Relaxed structures: F-43m SiC(110) on Pca21 ZrO2(110)

3 cells of SiC(110) on 1 of ZrO2(110), with [1-1-2] along [001]; the film is strained by −3.0% and −4.5% in the plane and +1.5% along its normal. The learned potential PET-MAD placed the film on the substrate, for up to three pairs of terminations. DFT then relaxed up to 6 Å on each side of the interface, with the rest of the substrate held and the rest of the film rigid, and the same atoms of each slab alone.

The strained slab of F-43m SiC(110) alone (36 C and 36 Si atoms), relaxed in r2SCAN+rVV10:
72
Lattice="5.0854 0 0 0 7.3101 0 0 0 30.72" pbc="T T F"
C 1.671 0.552 6.712
C 3.367 2.989 6.712
C 5.061 5.426 6.712
Si 3.247 1.262 6.978
Si 4.942 3.699 6.978
Si 1.552 6.135 6.978
C 4.245 0.533 8.326
Si 0.873 1.141 8.278
C 0.854 2.97 8.326
Si 2.567 3.577 8.277
C 2.55 5.406 8.326
Si 4.262 6.013 8.278
C 1.685 0.546 9.885
Si 3.409 1.147 9.907
C 3.38 2.984 9.884
Si 0.019 3.583 9.908
C 5.077 5.42 9.885
Si 1.715 6.019 9.909
C 4.235 0.543 11.458
Si 0.873 1.141 11.452
C 0.845 2.978 11.459
Si 2.568 3.578 11.453
C 2.542 5.415 11.46
Si 4.265 6.016 11.452
C 1.691 0.544 13.02
Si 3.414 1.144 13.02
C 3.386 2.981 13.02
Si 0.024 3.581 13.02
C 5.082 5.417 13.02
Si 1.719 6.018 13.02
C 4.234 0.544 14.581
Si 0.871 1.144 14.581
C 0.844 2.981 14.581
Si 2.566 3.581 14.581
C 2.539 5.417 14.581
Si 4.261 6.018 14.581
C 1.691 0.544 16.142
Si 3.414 1.144 16.142
C 3.386 2.981 16.142
Si 0.024 3.581 16.142
C 5.082 5.417 16.142
Si 1.719 6.018 16.142
C 4.234 0.544 17.703
Si 0.871 1.144 17.703
C 0.844 2.981 17.703
Si 2.566 3.581 17.703
C 2.539 5.417 17.703
Si 4.261 6.018 17.703
C 1.692 0.542 19.256
Si 3.415 1.143 19.264
C 3.387 2.979 19.256
Si 0.025 3.58 19.264
C 5.082 5.416 19.256
Si 1.72 6.016 19.264
C 4.229 0.547 20.828
Si 0.868 1.146 20.801
C 0.839 2.983 20.828
Si 2.563 3.583 20.801
C 2.534 5.42 20.828
Si 4.258 6.02 20.801
C 1.704 0.533 22.376
Si 3.416 1.141 22.426
C 3.399 2.97 22.376
Si 0.025 3.578 22.426
C 0.009 5.407 22.376
Si 1.721 6.015 22.426
Si 0.697 1.272 23.718
Si 2.392 3.709 23.718
Si 4.087 6.145 23.718
C 4.229 0.546 23.98
C 0.839 2.983 23.98
C 2.534 5.42 23.98

The interface (36 C, 40 O, 36 Si and 20 Zr atoms), relaxed in r2SCAN+rVV10:
132
Lattice="5.0854 0 0 0 7.3101 0 0 0 50.4" pbc="T T F"
O 2.822 5.507 6.839
Zr 2.353 3.627 7.606
O 3.853 1.583 7.709
O 1.371 1.667 7.727
Zr 2.623 7.285 7.771
O 0.573 4.38 7.87
O 1.244 6.842 9.227
Zr 0.017 1.344 9.345
O 3.165 4.057 9.31
O 3.82 6.774 9.403
Zr 0.008 5.056 9.665
O 0.665 3.089 10.188
O 3.212 1.618 10.554
Zr 2.52 6.98 11.142
Zr 2.534 3.383 11.271
O 0.701 0.701 11.448
O 1.275 5.254 11.379
O 3.812 5.104 11.494
O 3.252 0.184 12.943
O 1.272 3.077 12.91
O 3.814 2.944 13.038
Zr 0.008 4.796 13.165
Zr 0.008 1.261 13.29
O 0.709 6.601 13.802
O 3.252 5.098 14.254
Zr 2.551 3.129 14.766
Zr 2.551 6.904 14.891
O 1.272 1.446 15.017
O 3.814 1.312 15.145
O 0.709 4.205 15.112
O 3.252 3.693 16.595
O 1.272 6.585 16.562
O 3.814 6.452 16.69
Zr 0.008 0.994 16.817
Zr 0.008 4.769 16.942
O 0.709 2.799 17.454
O 3.252 1.297 17.906
Zr 2.551 6.637 18.418
Zr 2.551 3.102 18.543
O 1.272 4.954 18.669
O 0.709 0.403 18.765
O 3.814 4.821 18.797
O 1.288 2.765 20.2
O 3.248 7.23 20.245
O 3.815 2.663 20.368
Zr 0.025 4.474 20.464
Zr 5.074 0.962 20.587
O 0.76 6.305 21.01
O 3.343 4.881 21.598
Zr 2.548 2.843 22.107
Zr 2.478 6.597 22.182
O 1.29 1.135 22.331
O 0.689 3.782 22.396
O 3.816 0.95 22.524
O 1.075 6.104 23.632
O 3.151 3.656 23.814
Zr 0.167 0.57 24.095
Zr 4.898 4.411 24.208
O 3.74 6.624 24.691
O 0.42 2.488 24.937
C 0.807 0.078 26.285
C 2.691 2.355 26.414
C 4.408 4.806 26.416
Si 4.258 6.6 26.372
Si 0.988 1.879 26.45
Si 2.819 4.061 26.66
Si 1.682 6.735 27.834
Si 3.473 1.789 27.937
C 1.79 4.886 27.927
C 3.422 7.265 27.893
C 0.097 2.419 27.977
Si 0.095 4.228 27.984
Si 0.919 1.805 29.516
C 2.643 2.401 29.521
Si 2.614 4.241 29.528
C 4.33 4.848 29.517
Si 4.267 6.681 29.483
C 0.906 7.281 29.47
Si 1.737 6.684 31.045
Si 3.451 1.806 31.073
C 0.088 2.405 31.074
Si 0.057 4.24 31.075
C 1.776 4.846 31.068
C 3.463 7.28 31.057
Si 0.902 1.804 32.629
C 2.624 2.404 32.629
Si 2.597 4.24 32.629
C 4.319 4.841 32.629
Si 4.292 6.677 32.629
C 0.929 7.277 32.629
Si 3.444 1.804 34.189
C 0.082 2.404 34.19
Si 0.054 4.24 34.189
C 1.777 4.841 34.19
Si 1.749 6.677 34.189
C 3.472 7.277 34.19
Si 0.902 1.804 35.75
C 2.624 2.404 35.75
Si 2.597 4.24 35.75
C 4.319 4.841 35.75
Si 4.292 6.677 35.75
C 0.929 7.277 35.75
Si 3.444 1.804 37.311
C 0.082 2.404 37.311
Si 0.054 4.24 37.311
C 1.777 4.841 37.311
Si 1.749 6.677 37.311
C 3.472 7.277 37.311
Si 0.901 1.805 38.872
C 2.623 2.406 38.865
Si 2.596 4.242 38.872
C 4.318 4.842 38.865
Si 4.291 6.678 38.872
C 0.928 7.279 38.865
Si 3.448 1.802 40.409
C 0.086 2.401 40.436
Si 0.057 4.239 40.409
C 1.781 4.838 40.436
Si 1.753 6.675 40.409
C 3.476 7.275 40.436
Si 0.9 1.807 42.034
C 2.611 2.415 41.985
Si 2.595 4.243 42.034
C 4.306 4.852 41.985
Si 4.29 6.68 42.034
C 0.916 7.288 41.985
Si 3.619 1.676 43.327
Si 0.229 4.113 43.327
Si 1.924 6.549 43.327
C 0.087 2.402 43.589
C 1.782 4.838 43.589
C 3.477 7.275 43.589
